Relaxed surfaces of Rb3SnBr6 (R-3)

Miller indices refer to the conventional cell with roughly a = 13.5 Å, c = 16.6 Å. A slab's termination, or an adsorbate's site, needn't be the most stable one. Unless it was free, the lattice is the bulk crystal's, which may come from another functional.

A (01-12) slab (24 Br, 12 Rb and 4 Sn atoms), relaxed in r2SCAN+rVV10:
40
Lattice="9.1723 0 0 0 13.1698 0 0 0 28.5288" pbc="T T F"
Rb 2.521 11.617 8.124
Br 3.887 1.53 8.574
Br 9.028 5.105 9.058
Br 5.406 10.766 9.455
Br 0.917 8.664 9.599
Rb 5.9 4.011 10.153
Br 7.583 1.016 10.701
Rb 1.451 2.438 10.718
Sn 4.795 0.044 11.01
Br 2.792 5.896 11.14
Sn 0.233 6.627 11.14
Br 6.901 7.344 11.12
Br 1.994 12.232 11.338
Rb 8.136 10.766 11.575
Rb 3.716 9.263 12.004
Br 4.223 2.492 12.634
Br 8.837 4.597 12.762
Br 0.668 8.098 13.277
Br 5.576 11.774 13.499
Rb 7.197 1.581 14.063
Rb 2.823 5.003 14.465
Br 4.443 7.981 15.029
Br 0.179 11.656 15.252
Br 1.182 1.988 15.766
Br 5.797 4.093 15.895
Rb 6.304 10.491 16.524
Rb 1.884 8.989 16.954
Br 8.026 7.523 17.191
Br 7.228 0.689 17.389
Br 3.118 12.41 17.409
Sn 0.614 13.128 17.389
Sn 5.225 6.54 17.519
Rb 8.569 4.147 17.811
Br 2.436 5.569 17.828
Rb 4.119 2.574 18.375
Br 9.103 11.091 18.93
Br 4.614 8.989 19.074
Br 0.992 1.48 19.471
Br 6.133 5.055 19.955
Rb 7.498 8.138 20.405

A (10-14) slab (36 Br, 18 Rb and 6 Sn atoms), relaxed in r2SCAN+rVV10 with the first 22 atoms held:
60
Lattice="13.1698 0 0 0 16.0491 0 0 0 27.6763" pbc="T T F"
Br 7.247 1.115 11.731
Br 9.004 6.912 12.312
Br 12.507 9.046 12.3
Rb 2.668 7.713 12.435
Br 0.984 0.894 12.514
Br 4.49 14.814 12.524
Rb 10.814 15.936 12.46
Br 5.149 5.297 12.856
Br 8.017 13.727 12.891
Rb 8.146 3.846 13.739
Sn 6.585 7.702 13.838
Sn 6.585 15.726 13.838
Rb 5.024 11.557 13.937
Br 5.153 1.677 14.786
Br 8.02 10.106 14.82
Br 8.679 0.59 15.152
Rb 10.502 7.691 15.241
Br 12.186 14.51 15.163
Rb 2.356 15.517 15.216
Br 0.662 6.357 15.377
Br 4.166 8.492 15.364
Br 5.923 14.288 15.945
Br 0.791 11.922 8.141
Rb 10.414 13.093 8.109
Rb 4.396 10.71 8.812
Br 7.466 11.867 8.785
Br 2.435 1.329 8.912
Br 11.141 9.61 8.892
Br 1.467 8.45 9.276
Br 11.837 15.888 9.297
Sn 0.129 2.318 10.242
Sn 0.066 10.45 10.208
Rb 1.557 14.492 10.298
Rb 11.718 6.17 10.5
Br 1.499 4.701 11.166
Br 11.837 12.452 11.202
Br 5.578 9.241 11.513
Rb 8.842 10.33 11.451
Br 2.191 11.309 11.533
Rb 4.011 2.451 11.579
Br 10.931 3.194 11.928
Br 2.239 12.21 15.749
Br 10.979 4.095 16.143
Rb 9.159 12.952 16.097
Rb 4.328 5.074 16.225
Br 7.591 6.162 16.163
Br 1.333 2.951 16.474
Br 11.67 10.702 16.51
Rb 1.452 9.234 17.176
Rb 11.613 0.911 17.378
Sn 13.04 13.086 17.434
Sn 13.104 4.954 17.468
Br 11.703 6.953 18.4
Br 1.332 15.564 18.38
Br 2.029 5.794 18.784
Br 10.735 14.074 18.764
Br 5.704 3.537 18.891
Rb 8.774 4.694 18.865
Br 12.379 3.481 19.536
Rb 2.756 2.31 19.567

A (0001) slab (48 Br, 24 Rb and 8 Sn atoms), relaxed in r2SCAN+rVV10 with the first 38 atoms held:
80
Lattice="13.1698 0 0 0 22.8107 0 0 0 26.16" pbc="T T F"
Br 0.984 5.378 11.381
Br 10.751 7.864 11.381
Br 1.435 9.568 11.381
Br 7.569 16.783 11.381
Br 4.166 19.27 11.381
Br 8.02 20.974 11.381
Rb 10.814 4.441 11.754
Rb 3.917 7.145 11.754
Rb 11.608 11.225 11.754
Rb 4.229 15.846 11.754
Rb 10.502 18.55 11.754
Rb 5.024 22.631 11.754
Br 8.017 2.21 12.052
Br 4.49 3.357 12.052
Br 7.247 5.838 12.052
Br 1.432 13.616 12.052
Br 11.075 14.763 12.052
Br 0.662 17.243 12.052
Sn 0 7.604 13.08
Sn 6.585 19.009 13.08
Br 2.094 0.444 14.108
Br 11.738 1.592 14.108
Br 5.923 9.369 14.108
Br 8.679 11.85 14.108
Br 5.153 12.997 14.108
Br 12.507 20.775 14.108
Rb 1.561 3.982 14.406
Rb 9.253 8.062 14.406
Rb 2.356 10.767 14.406
Rb 8.146 15.387 14.406
Rb 2.668 19.468 14.406
Rb 8.941 22.172 14.406
Br 11.734 5.639 14.779
Br 2.419 7.343 14.779
Br 12.186 9.829 14.779
Br 5.149 17.044 14.779
Br 9.004 18.748 14.779
Br 5.601 21.234 14.779
Sn 0.036 0.022 7.847
Br 5.856 1.72 9.009
Br 8.746 4.113 8.996
Br 5.255 5.444 9.009
Br 4.601 8.85 8.98
Br 12.501 13.202 8.98
Br 2.104 15.656 9.009
Br 11.748 16.874 9.028
Br 12.318 2.122 9.208
Br 9.486 11.067 9.232
Br 11.81 21.066 9.233
Rb 9.13 0.535 9.297
Rb 2.513 3.33 9.257
Rb 2.997 11.774 9.274
Rb 1.533 18.965 9.306
Br 2.251 22.562 9.269
Rb 7.824 8.366 9.405
Rb 8.715 14.202 9.365
Br 5.49 13.822 9.503
Sn 6.605 3.828 10.479
Sn -0.001 15.16 10.487
Sn 6.586 11.452 15.672
Sn 13.149 22.785 15.681
Br 1.095 12.79 16.657
Rb 11.039 12.41 16.795
Rb 11.931 18.246 16.755
Rb 4.072 0.471 16.903
Rb 10.624 3.267 16.863
Br 4.334 4.051 16.891
Br 7.945 5.547 16.927
Rb 5.052 7.647 16.854
Rb 3.588 14.838 16.886
Br 10.269 15.545 16.927
Br 7.437 1.68 16.952
Br 8.007 9.738 17.132
Br 0.729 2.082 17.151
Br 4.481 10.956 17.151
Br 7.254 13.41 17.18
Br 1.984 17.762 17.18
Br 1.33 21.169 17.151
Br 11.009 22.499 17.163
Sn 6.549 3.78 18.313

A (10-14) slab (36 Br, 18 Rb and 6 Sn atoms), relaxed in r2SCAN+rVV10 with the first 26 atoms held:
60
Lattice="13.1698 0 0 0 16.0491 0 0 0 27.8334" pbc="T T F"
Br 12.186 14.51 11.596
Rb 10.502 7.691 11.674
Br 0.662 6.357 11.81
Br 2.419 12.154 12.39
Br 5.923 14.288 12.378
Rb 4.229 5.128 12.539
Rb 9.253 12.955 12.514
Br 11.075 4.007 12.603
Br 7.569 6.136 12.592
Br 11.734 10.539 12.935
Br 1.432 2.92 12.969
Rb 1.561 9.088 13.818
Sn 0 4.919 13.917
Sn 0 12.944 13.917
Rb 11.608 0.75 14.016
Br 11.738 6.919 14.864
Br 1.435 15.349 14.898
Br 5.601 3.703 15.241
Br 2.094 5.832 15.231
Rb 8.941 4.71 15.295
Rb 3.917 12.933 15.32
Br 10.751 13.734 15.443
Br 7.247 11.599 15.455
Br 12.507 3.481 16.024
Rb 2.668 2.148 16.159
Br 0.984 11.378 16.238
Br 5.421 9.331 7.953
Rb 8.558 10.355 7.968
Br 7.199 1.02 8.138
Br 9.069 6.984 8.726
Rb 2.783 7.488 8.789
Br 4.442 14.733 9.018
Br 5.121 5.268 9.28
Br 7.931 13.596 9.347
Rb 8.003 3.707 10.126
Sn 6.591 7.643 10.234
Sn 6.56 15.716 10.226
Rb 5.093 11.578 10.493
Br 5.131 1.66 11.214
Br 8.061 10.046 11.226
Br 8.683 0.52 11.524
Rb 2.366 15.501 11.618
Br 4.084 8.437 11.685
Br 9.086 1.402 16.148
Rb 10.803 10.387 16.216
Br 4.487 9.318 16.309
Br 8.039 8.179 16.62
Br 5.108 15.842 16.608
Rb 8.077 14.31 17.341
Sn 6.578 2.195 17.599
Sn 6.61 10.172 17.608
Rb 5.166 6.131 17.708
Br 5.239 12.292 18.486
Br 8.049 4.571 18.553
Br 8.727 11.155 18.815
Rb 10.387 2.351 19.044
Br 4.101 2.855 19.107
Br 5.97 8.818 19.696
Br 7.749 0.507 19.881
Rb 4.612 15.533 19.865

A (01-12) slab (36 Br, 18 Rb and 6 Sn atoms), relaxed in r2SCAN+rVV10 with the first 24 atoms held:
60
Lattice="9.1723 0 0 0 13.1698 0 0 0 34.9077" pbc="T T F"
Br 5.547 11.734 13.582
Rb 7.129 1.561 14.2
Rb 2.89 5.024 14.329
Br 4.472 8.02 14.947
Br 0.105 11.738 15.29
Br 1.056 2.094 15.931
Br 5.885 4.166 15.9
Rb 6.273 10.502 16.611
Rb 1.787 8.941 16.784
Br 7.946 7.569 17.29
Br 3.112 12.507 17.319
Sn 0.565 0 17.454
Sn 5.151 6.585 17.454
Br 7.19 0.662 17.589
Br 2.356 5.601 17.617
Rb 8.515 4.229 18.124
Rb 4.029 2.668 18.297
Br 4.417 9.004 19.008
Br 0.074 11.075 18.976
Br 1.025 1.432 19.618
Br 5.83 5.149 19.961
Rb 7.412 8.146 20.579
Rb 3.173 11.608 20.708
Br 4.755 1.435 21.326
Rb 2.588 11.569 8.109
Br 3.96 1.485 8.608
Br 8.993 5.087 9.016
Br 5.47 10.752 9.456
Br 0.863 8.656 9.578
Rb 5.914 3.98 10.213
Rb 1.448 2.402 10.656
Br 7.578 1.003 10.826
Br 2.796 5.887 11.028
Sn 4.811 0.003 11.059
Sn 0.227 6.598 11.102
Br 6.893 7.306 11.147
Br 1.991 12.198 11.302
Rb 8.131 10.744 11.65
Rb 3.723 9.249 11.943
Br 4.185 2.435 12.654
Br 8.877 4.561 12.722
Br 0.706 8.059 13.245
Br 0.423 5.111 21.662
Br 1.425 8.609 22.186
Br 6.117 10.735 22.254
Rb 6.579 3.921 22.964
Rb 2.171 2.425 23.258
Br 8.311 0.972 23.606
Br 3.409 5.864 23.761
Sn 0.903 6.572 23.805
Sn 5.491 13.167 23.849
Br 7.506 7.282 23.88
Br 2.724 12.167 24.082
Rb 8.854 10.768 24.251
Rb 4.388 9.19 24.695
Br 0.267 4.513 25.329
Br 4.832 2.418 25.451
Br 1.309 8.083 25.891
Br 6.342 11.685 26.299
Rb 7.714 1.6 26.798
